Relaxed structures: Fddd TiGe2(010) on Fm-3m Ir2P(111)

4 cells of TiGe2(010) on 7 of Ir2P(111), with [101] along [2-31]; the film is strained by +3.1% and +2.5% in the plane and −0.9% along its normal. The learned potential PET-MAD placed the film on the substrate, for up to three pairs of terminations. DFT then relaxed up to 6 Å on each side of the interface, with the rest of the substrate held and the rest of the film rigid, and the same atoms of each slab alone.

The interface (48 Ge, 56 Ir, 28 P and 24 Ti atoms), relaxed in r2SCAN+rVV10:
156
Lattice="-1.9555 10.161 0 -7.822 -6.774 0 0 0 38.4" pbc="T T F"
Ir -7.819 -4.521 7.092
Ir -5.863 -1.134 7.092
Ir -1.952 -1.134 7.092
Ir -7.819 2.253 7.092
Ir -3.908 2.253 7.092
Ir -5.863 5.641 7.092
Ir -1.952 5.641 7.092
P -5.863 -3.391 7.751
P -7.818 -0.003 7.751
P -3.907 -0.003 7.751
P -9.774 3.384 7.751
P -5.863 3.384 7.751
P -1.952 3.384 7.751
P -3.907 6.771 7.751
Ir -7.818 -2.26 8.652
Ir -3.908 -2.26 8.652
Ir -5.863 1.127 8.652
Ir -1.952 1.127 8.652
Ir -7.819 4.514 8.652
Ir -3.908 4.514 8.652
Ir -1.952 7.901 8.652
Ir -5.865 -3.388 10.192
Ir -7.821 -0.001 10.192
Ir -3.91 -0.001 10.192
Ir -9.776 3.386 10.192
Ir -5.865 3.386 10.192
Ir -1.954 3.386 10.192
Ir -3.91 6.773 10.192
P -7.822 -2.257 11.011
P -3.91 -2.257 11.011
P -5.866 1.13 11.011
P -1.955 1.13 11.011
P -7.822 4.517 11.011
P -3.91 4.517 11.011
P -1.955 7.904 11.011
Ir -7.822 -4.516 11.801
Ir -5.867 -1.129 11.801
Ir -1.956 -1.129 11.801
Ir -7.822 2.258 11.801
Ir -3.911 2.258 11.801
Ir -5.867 5.645 11.801
Ir -1.956 5.645 11.801
Ir -7.829 -2.252 13.4
Ir -3.92 -2.266 13.421
Ir -5.864 1.121 13.402
Ir -1.948 1.123 13.404
Ir -7.813 4.52 13.405
Ir -3.907 4.524 13.409
Ir -1.946 7.882 13.397
P -7.826 -4.52 14.192
P -5.87 -1.132 14.2
P -1.951 -1.146 14.187
P -7.8 2.247 14.19
P -3.905 2.271 14.193
P -5.869 5.641 14.194
P -1.949 5.638 14.206
Ir -5.908 -3.384 15.027
Ir -7.809 0.001 15.023
Ir -3.907 0.016 14.993
Ir -9.761 3.361 14.966
Ir -5.85 3.376 15.014
Ir -1.949 3.379 15.009
Ir -3.903 6.777 15.025
Ir -7.863 -4.59 16.627
Ir -5.845 -1.118 16.634
Ir -1.979 -1.107 16.615
Ir -7.765 2.263 16.626
Ir -3.895 2.29 16.633
Ir -1.932 5.624 16.627
Ir -5.89 5.655 16.57
P -3.938 0.01 17.341
P -9.738 3.354 17.274
P -5.869 -3.416 17.39
P -7.786 -0.019 17.385
P -5.857 3.413 17.442
P -1.96 3.4 17.404
P -3.884 6.794 17.373
Ir -1.941 7.879 18.144
Ir -7.767 -2.368 18.202
Ir -3.92 -2.285 18.29
Ir -2.011 1.112 18.325
Ir -5.812 1.164 18.304
Ir -7.822 4.541 18.295
Ir -3.984 4.642 18.272
Ge -6.026 5.845 19.624
Ge -0.741 -0.395 19.814
Ti -0.701 2.504 19.936
Ge -3.955 1.48 19.968
Ti -5.254 -1.28 20.3
Ti -5.808 3.455 20.292
Ge -8.108 -1.454 20.378
Ge -6.958 0.727 20.368
Ge -3.063 3.818 20.379
Ti -2.066 7.284 20.493
Ge -2.766 -2.184 20.705
Ge -8.291 4.571 20.769
Ge -6.867 -3.024 21.829
Ge -3.12 0.128 21.869
Ge -7.971 2.238 21.889
Ge -3.994 5.565 21.865
Ti -0.62 -0.474 22.433
Ti -6.441 6.262 22.406
Ti -5.466 1.21 22.526
Ti -1.595 4.597 22.495
Ge -1.081 2.055 22.987
Ge -5.029 -1.349 23.123
Ge -5.891 3.749 23.088
Ge -2.038 7.162 23.203
Ge -6.447 -5.537 23.901
Ge -2.575 -2.189 23.912
Ge -7.426 -0.477 23.882
Ge -3.49 2.923 23.859
Ti -6.961 -3.022 24.549
Ti -3.047 0.368 24.536
Ti -7.905 2.071 24.546
Ti -4.009 5.454 24.571
Ge -4.504 -3.867 25.259
Ge -0.593 -0.48 25.259
Ge -5.481 1.214 25.259
Ge -1.57 4.601 25.259
Ge -4.991 -1.326 26.005
Ge -1.08 2.061 26.005
Ge -5.969 3.754 26.005
Ge -2.058 7.141 26.005
Ti -6.458 -5.557 26.747
Ti -2.547 -2.17 26.747
Ti -7.436 -0.476 26.747
Ti -3.525 2.911 26.747
Ge -6.952 -3.017 27.456
Ge -3.041 0.37 27.456
Ge -7.93 2.063 27.456
Ge -4.019 5.45 27.456
Ge -4.508 -3.861 28.04
Ge -0.597 -0.474 28.04
Ge -5.486 1.219 28.04
Ge -1.574 4.606 28.04
Ti -4.995 -1.321 28.729
Ti -1.084 2.066 28.729
Ti -5.973 3.76 28.729
Ti -2.062 7.147 28.729
Ge -6.46 -5.561 29.697
Ge -2.549 -2.174 29.697
Ge -7.437 -0.48 29.697
Ge -3.526 2.907 29.697
Ge -6.939 -3.019 30.292
Ge -3.028 0.368 30.292
Ge -7.917 2.061 30.292
Ge -4.006 5.448 30.292
Ti -4.497 -3.878 30.733
Ti -0.586 -0.491 30.733
Ti -5.475 1.202 30.733
Ti -1.564 4.589 30.733
Ge -4.958 -1.336 31.417
Ge -1.047 2.051 31.417
Ge -5.935 3.744 31.417
Ge -2.025 7.131 31.417

The strained slab of Fddd TiGe2(010) alone (48 Ge and 24 Ti atoms), relaxed in r2SCAN+rVV10:
72
Lattice="-1.9555 10.161 0 -7.822 -6.774 0 0 0 25.6" pbc="T T F"
Ge -4.771 -3.766 6.942
Ge -0.86 -0.379 6.941
Ge -5.745 1.315 6.941
Ge -1.835 4.702 6.941
Ti -5.035 -1.216 7.642
Ti -1.124 2.171 7.642
Ti -6.012 3.864 7.643
Ti -2.101 7.251 7.643
Ge -6.55 -5.611 8.017
Ge -2.639 -2.224 8.018
Ge -7.527 -0.529 8.017
Ge -3.615 2.858 8.017
Ge -6.927 -3.032 8.7
Ge -3.016 0.355 8.7
Ge -7.905 2.048 8.701
Ge -3.994 5.436 8.7
Ti -4.483 -3.824 9.653
Ti -0.572 -0.437 9.653
Ti -5.462 1.256 9.653
Ti -1.551 4.643 9.653
Ge -5.013 -1.292 10.337
Ge -1.102 2.095 10.337
Ge -5.991 3.789 10.337
Ge -2.08 7.176 10.337
Ge -6.466 -5.532 10.978
Ge -2.555 -2.145 10.978
Ge -7.444 -0.452 10.979
Ge -3.533 2.935 10.979
Ti -6.939 -2.998 11.638
Ti -3.027 0.389 11.638
Ti -7.916 2.082 11.639
Ti -4.005 5.469 11.638
Ge -4.502 -3.845 12.426
Ge -0.591 -0.458 12.426
Ge -5.48 1.236 12.426
Ge -1.569 4.623 12.426
Ge -4.989 -1.304 13.173
Ge -1.079 2.083 13.173
Ge -5.967 3.776 13.173
Ge -2.056 7.163 13.173
Ti -6.457 -5.535 13.914
Ti -2.546 -2.148 13.914
Ti -7.435 -0.454 13.914
Ti -3.524 2.933 13.914
Ge -6.951 -2.995 14.624
Ge -3.04 0.392 14.624
Ge -7.928 2.085 14.624
Ge -4.017 5.472 14.624
Ge -4.506 -3.839 15.208
Ge -0.595 -0.452 15.208
Ge -5.484 1.241 15.208
Ge -1.573 4.628 15.208
Ti -4.994 -1.299 15.896
Ti -1.083 2.088 15.896
Ti -5.972 3.782 15.896
Ti -2.061 7.169 15.896
Ge -6.458 -5.539 16.864
Ge -2.547 -2.152 16.864
Ge -7.436 -0.458 16.864
Ge -3.525 2.929 16.864
Ge -6.937 -2.997 17.46
Ge -3.026 0.39 17.46
Ge -7.915 2.083 17.46
Ge -4.004 5.47 17.46
Ti -4.496 -3.856 17.9
Ti -0.585 -0.469 17.9
Ti -5.473 1.224 17.9
Ti -1.562 4.611 17.9
Ge -4.956 -1.314 18.584
Ge -1.045 2.073 18.584
Ge -5.934 3.766 18.584
Ge -2.023 7.153 18.584
